Relaxed structures from a DFT study of Fe on Cd's site at the I2 stacking fault on (0001) in CdSe (P63mc)

They can include metastable forms and reference structures, such as a clean host or a free molecule. Learned potentials proposed many of the starting structures, and made any amorphous part.

A guest at one site (Cd95FeSe96, charge +1, net moment 5 μB), relaxed in r2SCAN:
192
Lattice="13.0197 -7.5169 0 0 15.0338 0 -2.1699 -1.2528 28.3137" pbc="T T T"
Cd 6.515 -3.762 0.004
Cd 10.844 -3.755 0.013
Cd 8.686 -0.002 0.003
Cd 6.517 3.762 0.013
Cd 10.845 3.755 0.004
Cd 0 7.523 0.004
Cd 4.341 7.523 0.003
Cd 8.675 7.515 0.004
Cd 2.17 11.269 0.013
Se 0.019 0.011 2.619
Se 4.322 0.011 2.618
Se 2.17 3.738 2.619
Se 6.507 -3.756 2.654
Se 10.849 -3.757 2.659
Se 8.677 0.002 2.653
Se 6.511 3.76 2.659
Se 10.853 3.761 2.654
Se 0 7.514 2.654
Se 4.34 7.514 2.653
Se 8.683 7.519 2.654
Se 2.17 11.274 2.659
Cd 10.858 -6.267 3.532
Cd 4.339 -2.496 3.532
Cd 8.676 -2.503 3.546
Cd 6.502 1.25 3.532
Cd 10.85 1.253 3.545
Cd 0.008 5.006 3.532
Cd 4.333 5.006 3.532
Cd 8.684 5.014 3.546
Cd 2.17 8.766 3.546
Cd 6.51 8.77 3.545
Cd 0.002 12.538 3.532
Cd 2.171 1.253 3.565
Se 10.854 -6.266 6.187
Se 4.341 -2.5 6.187
Se 8.681 -2.505 6.198
Se 2.17 1.254 6.207
Se 6.506 1.25 6.186
Se 10.849 1.253 6.197
Se 0.005 5.01 6.187
Se 4.335 5.01 6.186
Se 8.679 5.011 6.199
Se 2.171 8.771 6.198
Se 6.509 8.77 6.197
Se 0 12.534 6.186
Cd 6.508 -3.757 7.079
Cd 10.854 -3.76 7.075
Cd -0.003 -0.001 7.089
Cd 4.344 -0.001 7.089
Cd 8.677 0.002 7.083
Cd 2.171 3.763 7.089
Cd 6.505 3.756 7.074
Cd 10.853 3.76 7.079
Cd 0 7.515 7.079
Cd 4.34 7.515 7.082
Cd 8.682 7.519 7.079
Cd 2.17 11.28 7.075
Se 6.51 -3.759 9.737
Se 10.85 -3.758 9.734
Se 0 0 9.744
Se 4.342 0 9.744
Se 8.679 0.001 9.741
Se 2.171 3.76 9.744
Se 6.508 3.757 9.734
Se 10.851 3.758 9.738
Se 0 7.517 9.737
Se 4.341 7.515 9.741
Se 8.68 7.518 9.738
Se 2.171 11.275 9.734
Cd 10.848 -6.262 10.616
Cd 4.34 -2.508 10.616
Cd 8.68 -2.506 10.617
Cd 2.171 1.253 10.618
Cd 6.511 1.255 10.623
Cd 10.851 1.253 10.618
Cd -0.002 5.013 10.616
Cd 4.343 5.011 10.622
Cd 8.679 5.01 10.61
Cd 2.17 8.77 10.616
Cd 6.51 8.77 10.618
Cd 0.002 12.525 10.617
Se 10.849 -6.263 13.278
Se 4.343 -2.508 13.278
Se 8.678 -2.507 13.28
Se 2.172 1.254 13.28
Se 6.51 1.256 13.285
Se 10.853 1.252 13.282
Se 0 5.015 13.278
Se 4.343 5.01 13.285
Se 8.677 5.009 13.273
Se 2.168 8.769 13.28
Se 6.511 8.772 13.282
Se 0.001 12.526 13.278
Cd 2.173 -1.255 14.145
Cd 0 2.509 14.145
Cd 10.847 6.262 14.142
Cd 8.681 -5.011 14.162
Cd 6.51 -1.251 14.155
Cd 10.847 -1.255 14.156
Cd 4.339 2.505 14.164
Cd 8.684 2.506 14.156
Cd 2.172 6.262 14.155
Cd 6.513 6.267 14.156
Cd 0.001 10.023 14.162
Cd 4.337 10.021 14.156
Se 8.684 -5.013 16.831
Se 2.175 -1.256 16.812
Se 10.848 -1.259 16.823
Se 6.506 -1.248 16.823
Se 0 2.511 16.812
Se 4.336 2.503 16.833
Se 8.687 2.507 16.823
Se 2.173 6.258 16.823
Se 6.515 6.269 16.823
Se 10.846 6.262 16.81
Se 0.001 10.027 16.831
Se 4.334 10.023 16.823
Cd 0 0 17.65
Cd 6.508 -3.757 17.684
Cd 10.856 -3.762 17.705
Cd 4.335 -0.004 17.705
Cd 8.68 0 17.693
Cd 2.165 3.755 17.705
Cd 6.513 3.76 17.684
Cd 10.851 3.766 17.705
Cd 0 7.514 17.684
Cd 4.341 7.517 17.693
Cd 8.687 7.514 17.704
Cd 2.17 11.282 17.705
Se 0 0 20.328
Se 6.51 -3.758 20.354
Se 10.868 -3.766 20.383
Se 4.326 -0.012 20.383
Se 8.68 0 20.365
Se 2.153 3.752 20.383
Se 6.511 3.759 20.354
Se 10.848 3.778 20.382
Se 0.001 7.517 20.354
Se 4.341 7.517 20.365
Se 8.696 7.505 20.382
Se 2.174 11.295 20.382
Cd 8.678 -5.01 21.209
Cd 6.513 -1.257 21.232
Cd 2.144 -1.237 21.242
Cd 10.853 -1.249 21.232
Cd 0.001 2.474 21.242
Cd 4.343 2.507 21.209
Cd 8.676 2.506 21.232
Cd 2.168 6.268 21.232
Cd 6.509 6.26 21.232
Cd 10.877 6.28 21.244
Cd 0.001 10.02 21.209
Cd 4.345 10.023 21.232
Se 8.674 -5.008 23.877
Se 10.858 -1.289 23.898
Se 6.476 -1.242 23.898
Se 4.348 2.509 23.877
Se 8.708 2.529 23.898
Se 2.163 6.228 23.898
Se 6.545 6.275 23.898
Se 0.001 10.014 23.876
Se 4.314 10.046 23.898
Se 1.991 -1.15 23.968
Se 0.001 2.297 23.968
Se 11.03 6.367 23.969
Cd 6.501 -3.754 24.777
Cd 10.84 -3.791 24.784
Fe 0.001 -0.001 24.779
Cd 4.318 0.026 24.783
Cd 8.681 0 24.762
Cd 2.181 3.725 24.783
Cd 6.52 3.763 24.777
Cd 10.884 3.764 24.783
Cd 0.001 7.506 24.777
Cd 4.34 7.517 24.762
Cd 8.702 7.543 24.784
Cd 2.137 11.281 24.784
Se 0 0 27.209
Se 6.511 -3.759 27.428
Se 10.849 -3.764 27.428
Se 4.336 0.004 27.428
Se 8.68 0 27.42
Se 2.172 3.753 27.428
Se 6.51 3.759 27.429
Se 10.855 3.76 27.428
Se 0 7.517 27.429
Se 4.34 7.517 27.42
Se 8.685 7.521 27.428
Se 2.165 11.277 27.428
Cd 2.173 -1.254 28.287
Cd 0.001 2.51 28.287
Cd 10.847 6.262 28.287

A guest at one site (Cd95FeSe96, charge +1, net moment 5 μB), relaxed in r2SCAN:
192
Lattice="13.0197 -7.5169 0 0 15.0338 0 -2.1699 -1.2528 28.3137" pbc="T T T"
Cd 6.51 -3.759 0
Cd 10.849 -3.758 0.002
Cd 4.338 0 0.002
Cd 8.682 0 -0.001
Cd 2.169 3.757 0.002
Cd 6.51 3.759 0.003
Cd 10.851 3.757 0.006
Cd -0.001 7.518 0
Cd 4.341 7.519 -0.001
Cd 8.679 7.519 0.006
Cd 2.17 11.275 0.002
Se 6.511 -3.761 2.665
Se 10.847 -3.758 2.667
Se 0.001 0.001 2.657
Se 4.339 0 2.665
Se 8.679 0.001 2.662
Se 2.17 3.758 2.665
Se 6.51 3.758 2.666
Se 10.852 3.758 2.669
Se -0.002 7.519 2.665
Se 4.34 7.516 2.662
Se 8.681 7.519 2.669
Se 2.169 11.273 2.667
Cd 10.855 -6.265 3.541
Cd 4.34 -2.507 3.537
Cd 8.678 -2.503 3.541
Cd 2.168 1.252 3.537
Cd 6.51 1.252 3.537
Cd 10.846 1.251 3.543
Cd -0.001 5.012 3.537
Cd 4.339 5.012 3.537
Cd 8.681 5.012 3.539
Cd 2.172 8.766 3.541
Cd 6.507 8.767 3.543
Cd 0.002 12.533 3.541
Se 10.861 -6.267 6.21
Se 4.34 -2.505 6.205
Se 8.676 -2.495 6.21
Se 10.839 1.25 6.212
Se 2.171 1.253 6.207
Se 6.508 1.253 6.207
Se 0 5.011 6.205
Se 4.34 5.01 6.207
Se 8.679 5.011 6.207
Se 2.177 8.761 6.21
Se 6.502 8.762 6.212
Se 0.003 12.539 6.21
Cd 6.511 -3.763 7.067
Cd 10.845 -3.757 7.066
Cd 0.01 0.006 7.103
Cd 4.34 0 7.07
Cd 8.669 0.005 7.102
Cd 2.17 3.758 7.07
Cd 6.509 3.758 7.07
Cd 10.855 3.76 7.066
Cd -0.003 7.52 7.067
Cd 4.339 7.505 7.102
Cd 8.684 7.52 7.066
Cd 2.169 11.27 7.066
Se 6.51 -3.776 9.737
Se 10.835 -3.75 9.736
Se 4.34 -0.012 9.75
Se 2.159 3.764 9.75
Se 10.864 3.767 9.737
Se -0.015 7.525 9.737
Se 8.694 7.525 9.737
Se 2.17 11.258 9.736
Se 0.031 0.018 9.782
Se 8.648 0.018 9.782
Se 6.52 3.764 9.75
Se 4.34 7.48 9.782
Cd 10.858 -6.252 10.611
Cd 4.34 -2.531 10.594
Cd 8.665 -2.505 10.611
Cd 2.205 1.273 10.623
Cd 6.474 1.273 10.623
Cd 10.841 1.265 10.611
Cd -0.021 5.023 10.594
Cd 4.34 4.97 10.623
Cd 8.701 5.023 10.594
Cd 2.163 8.756 10.611
Cd 6.516 8.756 10.611
Cd 0.015 12.529 10.611
Se 10.883 -6.251 13.277
Se 4.34 -2.512 13.259
Se 8.652 -2.484 13.277
Se 10.817 1.266 13.277
Se -0.005 5.014 13.26
Se 8.685 5.014 13.259
Se 2.175 8.734 13.277
Se 6.505 8.734 13.277
Se 0.028 12.55 13.277
Se 2.35 1.356 13.352
Se 6.329 1.357 13.352
Se 4.34 4.803 13.352
Cd 8.68 -5.012 14.146
Cd 0 10.022 14.146
Cd 2.201 -1.245 14.166
Cd 6.479 -1.245 14.166
Cd 10.838 -1.246 14.153
Cd 0.023 2.528 14.166
Fe 4.34 2.505 14.159
Cd 8.657 2.529 14.166
Cd 2.161 6.233 14.166
Cd 6.519 6.233 14.166
Cd 10.861 6.271 14.153
Cd 4.34 10.009 14.153
Se 4.34 2.506 16.59
Se 8.68 -5.011 16.801
Se 10.86 -1.259 16.804
Se 2.161 -1.242 16.809
Se 6.519 -1.242 16.809
Se 0.005 2.492 16.809
Se 8.675 2.492 16.809
Se 2.184 6.267 16.809
Se 6.496 6.267 16.809
Se 10.839 6.258 16.804
Se 0 10.022 16.801
Se 4.34 10.035 16.804
Cd 6.513 -3.759 17.7
Cd 10.848 -3.761 17.699
Cd -0.02 -0.012 17.712
Cd 4.34 -0.005 17.662
Cd 8.7 -0.012 17.712
Cd 2.166 3.761 17.662
Cd 6.514 3.761 17.662
Cd 10.851 3.756 17.7
Cd 0.001 7.52 17.7
Cd 4.34 7.54 17.712
Cd 8.678 7.52 17.7
Cd 2.167 11.275 17.699
Se 6.51 -3.755 20.349
Se 10.853 -3.76 20.349
Se 4.34 0.021 20.31
Se 2.188 3.748 20.31
Se 6.492 3.748 20.309
Se 10.847 3.757 20.349
Se 0.003 7.515 20.349
Se 8.677 7.515 20.349
Se 2.17 11.279 20.349
Se -0.003 -0.002 20.356
Se 8.683 -0.002 20.356
Se 4.34 7.521 20.356
Cd 8.68 -5.011 21.24
Cd 10.855 -1.255 21.244
Cd 2.178 -1.246 21.225
Cd 6.502 -1.246 21.226
Cd 0.01 2.51 21.226
Cd 8.67 2.51 21.226
Cd 2.172 6.254 21.226
Cd 6.508 6.254 21.226
Cd 10.845 6.261 21.244
Cd 0 10.023 21.24
Cd 4.34 10.029 21.243
Cd 4.34 2.506 21.255
Se 8.68 -5.011 23.893
Se 2.175 -1.251 23.881
Se 6.505 -1.25 23.881
Se 10.85 -1.253 23.895
Se 0.004 2.509 23.881
Se 4.341 2.506 23.898
Se 8.675 2.509 23.881
Se 2.17 6.259 23.881
Se 6.51 6.259 23.881
Se 10.85 6.264 23.896
Se 0 10.023 23.893
Se 4.34 10.023 23.895
Cd 6.51 -3.755 24.775
Cd 10.853 -3.76 24.776
Cd 0.005 0.003 24.768
Cd 4.34 -0.002 24.782
Cd 8.676 0.003 24.77
Cd 2.168 3.76 24.782
Cd 6.513 3.76 24.785
Cd 10.847 3.756 24.775
Cd 0.003 7.516 24.775
Cd 4.341 7.512 24.77
Cd 8.676 7.516 24.775
Cd 2.17 11.279 24.776
Se 6.51 -3.758 27.434
Se 10.85 -3.759 27.435
Se 0.001 0.001 27.428
Se 4.339 0 27.437
Se 8.68 0.001 27.43
Se 2.17 3.758 27.437
Se 6.511 3.759 27.441
Se 10.849 3.756 27.434
Se 0.001 7.517 27.434
Se 4.341 7.516 27.43
Se 8.677 7.517 27.434
Se 2.17 11.276 27.435
Cd -2.169 -1.252 28.307

A guest at one site (Cd95FeSe96, charge +1, net moment 5 μB), relaxed in r2SCAN:
192
Lattice="13.0197 -7.5169 0 0 15.0338 0 -2.1699 -1.2528 28.3137" pbc="T T T"
Cd 6.509 -3.758 0.002
Cd 10.852 -3.761 0.007
Cd 8.68 0.001 0.001
Cd 6.507 3.757 0.009
Cd 10.852 3.758 0.002
Cd 0 7.516 0.002
Cd 4.341 7.516 0.001
Cd 8.681 7.519 0.002
Cd 2.169 11.278 0.007
Se 6.504 -3.757 2.671
Se 10.855 -3.761 2.677
Se -0.004 -0.003 2.657
Se 4.345 -0.003 2.659
Se 8.677 0.005 2.67
Se 2.171 3.764 2.659
Se 6.506 3.756 2.679
Se 10.857 3.759 2.671
Se -0.001 7.511 2.671
Se 4.343 7.511 2.67
Se 8.685 7.522 2.671
Se 2.171 11.281 2.677
Cd 10.857 -6.267 3.55
Cd 4.34 -2.499 3.549
Cd 8.679 -2.505 3.527
Cd 2.17 1.253 3.492
Cd 10.851 1.253 3.538
Cd 0.006 5.008 3.549
Cd 8.683 5.013 3.527
Cd 2.171 8.768 3.527
Cd 6.511 8.77 3.538
Cd 0.001 12.535 3.549
Cd 6.505 1.25 3.55
Cd 4.335 5.008 3.55
Se 10.866 -6.275 6.227
Se 4.343 -2.487 6.227
Se 8.683 -2.507 6.197
Se 6.496 1.241 6.228
Se 2.171 1.253 6.17
Se 10.851 1.253 6.209
Se 0.018 5.004 6.227
Se 4.324 5.004 6.228
Se 8.679 5.01 6.197
Se 2.171 8.772 6.197
Se 6.511 8.77 6.209
Se -0.001 12.547 6.227
Cd 6.517 -3.758 7.075
Cd 10.85 -3.758 7.06
Cd 0.028 0.016 7.085
Cd 4.314 0.016 7.085
Cd 8.683 -0.005 7.076
Cd 2.171 3.727 7.085
Cd 6.513 3.759 7.06
Cd 10.846 3.759 7.075
Cd 0.005 7.521 7.075
Cd 4.338 7.521 7.075
Cd 8.679 7.512 7.075
Cd 2.171 11.274 7.059
Se 10.847 -3.756 9.727
Se 6.487 -3.735 9.742
Se 8.649 0.009 9.742
Se 6.515 3.76 9.727
Se 10.875 3.782 9.741
Se 0.01 7.484 9.741
Se 4.333 7.484 9.742
Se 8.713 7.526 9.741
Se 2.171 11.271 9.727
Se 0.18 0.103 9.812
Se 4.162 0.103 9.812
Se 2.171 3.551 9.812
Cd 10.872 -6.243 10.625
Cd 4.312 -2.498 10.625
Cd 8.673 -2.501 10.622
Fe 2.171 1.253 10.615
Cd 6.489 1.273 10.625
Cd 10.851 1.253 10.603
Cd -0.006 4.983 10.626
Cd 4.348 4.982 10.625
Cd 8.689 5.016 10.622
Cd 2.171 8.761 10.621
Cd 6.511 8.77 10.604
Cd 0.03 12.536 10.625
Se 2.171 1.253 13.046
Se 10.856 -6.28 13.269
Se 4.352 -2.493 13.269
Se 8.694 -2.513 13.273
Se 6.505 1.237 13.269
Se 10.851 1.253 13.26
Se 0.017 5.015 13.269
Se 4.325 5.014 13.269
Se 8.668 5.004 13.272
Se 2.171 8.784 13.272
Se 6.511 8.77 13.26
Se -0.01 12.541 13.269
Cd 2.171 -1.259 14.117
Cd -0.004 2.508 14.116
Cd 4.346 2.508 14.117
Cd 8.68 -5.018 14.159
Cd 6.532 -1.265 14.173
Cd 10.856 -1.248 14.159
Cd 8.682 2.499 14.159
Cd 2.171 6.289 14.173
Cd 6.506 6.268 14.159
Cd 10.829 6.252 14.173
Cd -0.005 10.025 14.159
Cd 4.347 10.024 14.159
Se 8.687 -5.019 16.808
Se 6.517 -1.257 16.817
Se 10.86 -1.255 16.807
Se 2.17 -1.228 16.763
Se 0.022 2.493 16.763
Se 4.318 2.492 16.763
Se 8.673 2.498 16.807
Se 2.17 6.271 16.817
Se 6.5 6.261 16.807
Se 10.843 6.26 16.817
Se -0.003 10.033 16.807
Se 4.343 10.032 16.807
Cd 6.52 -3.764 17.704
Cd 10.868 -3.769 17.678
Cd -0.004 -0.002 17.692
Cd 4.344 -0.003 17.693
Cd 8.689 -0.006 17.706
Cd 6.492 3.748 17.677
Cd 2.17 3.763 17.693
Cd 10.84 3.753 17.705
Cd 0.001 7.528 17.704
Cd 4.339 7.528 17.706
Cd 8.67 7.51 17.705
Cd 2.17 11.296 17.678
Se 10.856 -3.762 20.335
Se 0.001 0.001 20.344
Se 4.339 0 20.344
Se 2.17 3.757 20.344
Se 6.503 3.754 20.334
Se 2.17 11.283 20.335
Se 6.512 -3.76 20.356
Se 8.682 -0.002 20.357
Se 10.846 3.757 20.357
Se 0 7.52 20.356
Se 4.339 7.52 20.357
Se 8.676 7.515 20.357
Cd 8.686 -5.01 21.234
Cd 2.17 -1.252 21.237
Cd 6.509 -1.253 21.237
Cd 10.853 -1.259 21.236
Cd 0.001 2.505 21.237
Cd 4.339 2.505 21.237
Cd 8.671 2.506 21.236
Cd 2.169 6.263 21.236
Cd 6.506 6.257 21.236
Cd 10.85 6.265 21.235
Cd 0.004 10.028 21.234
Cd 4.336 10.028 21.236
Se 8.68 -5.01 23.893
Se 2.17 -1.253 23.894
Se 6.509 -1.254 23.895
Se 10.85 -1.254 23.895
Se 0 2.506 23.894
Se 4.341 2.506 23.893
Se 8.675 2.506 23.895
Se 2.169 6.264 23.895
Se 6.508 6.26 23.895
Se 10.85 6.264 23.893
Se 0.001 10.022 23.893
Se 4.339 10.024 23.895
Cd 6.51 -3.759 24.779
Cd 10.849 -3.759 24.776
Cd 0 0 24.775
Cd 4.34 0.001 24.774
Cd 8.679 0 24.775
Cd 2.171 3.759 24.774
Cd 6.508 3.758 24.785
Cd 10.849 3.757 24.77
Cd 0 7.518 24.779
Cd 4.339 7.517 24.775
Cd 8.678 7.518 24.77
Cd 2.169 11.275 24.776
Se 6.512 -3.759 27.444
Se 10.847 -3.758 27.438
Se 0 0 27.439
Se 4.342 0.002 27.437
Se 8.68 0 27.439
Se 2.173 3.759 27.437
Se 6.508 3.757 27.448
Se 10.851 3.755 27.434
Se 0 7.519 27.444
Se 4.34 7.517 27.439
Se 8.678 7.519 27.434
Se 2.169 11.273 27.438
Cd 2.174 -1.254 28.304
Cd 0.001 2.509 28.304
Cd 10.846 6.262 28.301

A guest at one site (Cd95FeSe96, charge +1, net moment 5 μB), relaxed in r2SCAN:
192
Lattice="13.0197 -7.5169 0 0 15.0338 0 -2.1699 -1.2528 28.3137" pbc="T T T"
Cd 6.507 -3.757 0
Cd 4.344 -0.002 0.01
Cd 8.678 0.002 0.003
Cd 2.171 3.762 0.01
Cd 10.853 3.759 0
Cd 0 7.514 0
Cd 4.341 7.514 0.003
Cd 8.683 7.519 0
Cd 13.017 7.515 0.011
Se 6.508 -3.758 2.658
Se 10.851 -3.76 2.655
Se 0 0 2.667
Se 4.341 0 2.665
Se 8.679 0.001 2.662
Se 2.171 3.758 2.665
Se 6.51 3.758 2.654
Se 10.853 3.759 2.659
Se 0 7.514 2.658
Se 4.341 7.515 2.662
Se 8.682 7.519 2.659
Se 2.17 11.276 2.655
Cd 10.849 -6.262 3.544
Cd 4.339 -2.507 3.54
Cd 8.68 -2.507 3.538
Cd 2.171 1.253 3.545
Cd 6.511 1.256 3.544
Cd 10.852 1.253 3.539
Cd -0.002 5.01 3.541
Cd 4.344 5.01 3.544
Cd 8.681 5.011 3.534
Cd 2.169 8.77 3.538
Cd 6.511 8.771 3.54
Cd 0.002 12.526 3.544
Se 10.85 -6.264 6.207
Se 4.338 -2.505 6.203
Se 8.679 -2.51 6.202
Se 2.171 1.253 6.208
Se 6.508 1.257 6.206
Se 10.855 1.253 6.203
Se 0 5.008 6.203
Se 4.343 5.007 6.206
Se 8.683 5.013 6.199
Se 2.166 8.77 6.202
Se 6.513 8.773 6.203
Se 0.001 12.527 6.207
Cd 6.506 -3.755 7.083
Cd 10.85 -3.758 7.082
Cd 0 0 7.078
Cd 4.341 -0.001 7.082
Cd 8.681 -0.001 7.064
Cd 2.17 3.759 7.082
Cd 6.518 3.762 7.085
Cd 10.849 3.759 7.08
Cd 0.001 7.511 7.083
Cd 4.34 7.518 7.064
Cd 8.68 7.515 7.08
Cd 2.172 11.275 7.082
Se 0.001 0 9.749
Se 8.681 0 9.731
Se 10.851 3.756 9.75
Se 4.341 7.517 9.731
Se 8.679 7.518 9.75
Se 10.848 -3.758 9.751
Se 6.494 -3.749 9.752
Se 4.343 0.001 9.751
Se 2.173 3.759 9.751
Se 6.528 3.768 9.753
Se 0.001 7.497 9.752
Se 2.17 11.273 9.751
Cd 10.849 -6.264 10.607
Cd 4.327 -2.498 10.639
Cd 8.673 -2.502 10.602
Cd 10.851 1.244 10.602
Cd 2.171 1.253 10.608
Cd 6.518 1.257 10.602
Cd 0.001 4.995 10.639
Cd 4.349 5.015 10.602
Cd 8.695 5.02 10.639
Cd 2.17 8.761 10.602
Cd 6.504 8.774 10.601
Cd 0.001 12.527 10.607
Se 10.841 -6.258 13.287
Se 4.309 -2.488 13.317
Se 8.665 -2.496 13.271
Se 10.85 1.235 13.27
Se 2.181 1.258 13.287
Se 6.527 1.261 13.271
Se 0.001 4.975 13.317
Se 4.356 5.021 13.271
Se 8.712 5.029 13.318
Se 2.172 8.751 13.271
Se 6.495 8.778 13.27
Se 0.001 12.516 13.287
Cd 8.658 -4.999 14.128
Cd 4.363 2.518 14.128
Cd 0.001 9.997 14.128
Cd 10.843 -1.267 14.15
Cd 2.136 -1.233 14.163
Cd 6.502 -1.24 14.151
Cd 0.001 2.466 14.163
Cd 8.696 2.507 14.15
Cd 2.178 6.25 14.151
Cd 6.519 6.277 14.15
Cd 10.885 6.284 14.164
Cd 4.325 10.023 14.15
Se 8.672 -5.006 16.793
Se 10.854 -1.291 16.816
Se 6.475 -1.238 16.816
Se 4.349 2.511 16.793
Se 8.711 2.528 16.816
Se 2.166 6.226 16.816
Se 6.545 6.279 16.816
Se 0 10.013 16.793
Se 4.31 10.045 16.816
Se 1.989 -1.148 16.891
Se 0 2.297 16.891
Se 11.031 6.368 16.891
Cd 6.497 -3.751 17.694
Cd 10.838 -3.793 17.706
Fe 0 0 17.705
Cd 4.316 0.028 17.706
Cd 8.68 0 17.687
Cd 2.182 3.724 17.706
Cd 6.523 3.766 17.694
Cd 10.886 3.765 17.706
Cd 0 7.502 17.694
Cd 4.34 7.517 17.687
Cd 8.704 7.544 17.706
Cd 2.134 11.282 17.707
Se 0 0 20.136
Se 6.51 -3.758 20.346
Se 8.68 0 20.343
Se 6.51 3.759 20.347
Se 0 7.517 20.346
Se 4.34 7.517 20.343
Se 10.848 -3.764 20.351
Se 4.336 0.004 20.351
Se 2.172 3.753 20.351
Se 10.856 3.76 20.351
Se 8.684 7.521 20.351
Se 2.164 11.277 20.351
Cd 8.672 -5.007 21.249
Cd 2.173 -1.254 21.209
Cd 6.515 -1.256 21.238
Cd 10.85 -1.247 21.239
Cd 0 2.51 21.209
Cd 4.348 2.51 21.249
Cd 8.674 2.503 21.238
Cd 2.17 6.27 21.238
Cd 6.505 6.261 21.238
Cd 10.846 6.262 21.209
Cd 0 10.014 21.249
Cd 4.345 10.02 21.238
Se 8.678 -5.01 23.894
Se 6.507 -1.252 23.888
Se 10.85 -1.256 23.889
Se 2.152 -1.242 23.854
Se 0 2.485 23.855
Se 4.342 2.507 23.894
Se 8.682 2.507 23.888
Se 2.17 6.261 23.888
Se 6.512 6.265 23.888
Se 10.868 6.274 23.854
Se 0 10.02 23.894
Se 4.338 10.024 23.888
Cd 6.506 -3.756 24.782
Cd 10.857 -3.764 24.767
Cd 0 0 24.8
Cd 4.332 -0.004 24.767
Cd 8.68 0 24.779
Cd 2.163 3.753 24.767
Cd 6.514 3.761 24.782
Cd 10.851 3.767 24.767
Cd 0 7.512 24.782
Cd 4.34 7.517 24.779
Cd 8.688 7.513 24.767
Cd 2.169 11.284 24.767
Se 6.511 -3.758 27.434
Se 10.855 -3.761 27.421
Se 0 0 27.442
Se 4.336 -0.003 27.422
Se 8.68 0 27.432
Se 2.166 3.757 27.422
Se 6.51 3.758 27.434
Se 10.85 3.764 27.421
Se 0.001 7.517 27.434
Se 4.34 7.516 27.432
Se 8.685 7.514 27.421
Se 2.17 11.281 27.421
Cd 8.684 -5.014 28.31
Cd 4.336 2.503 28.309
Cd 0 10.027 28.31
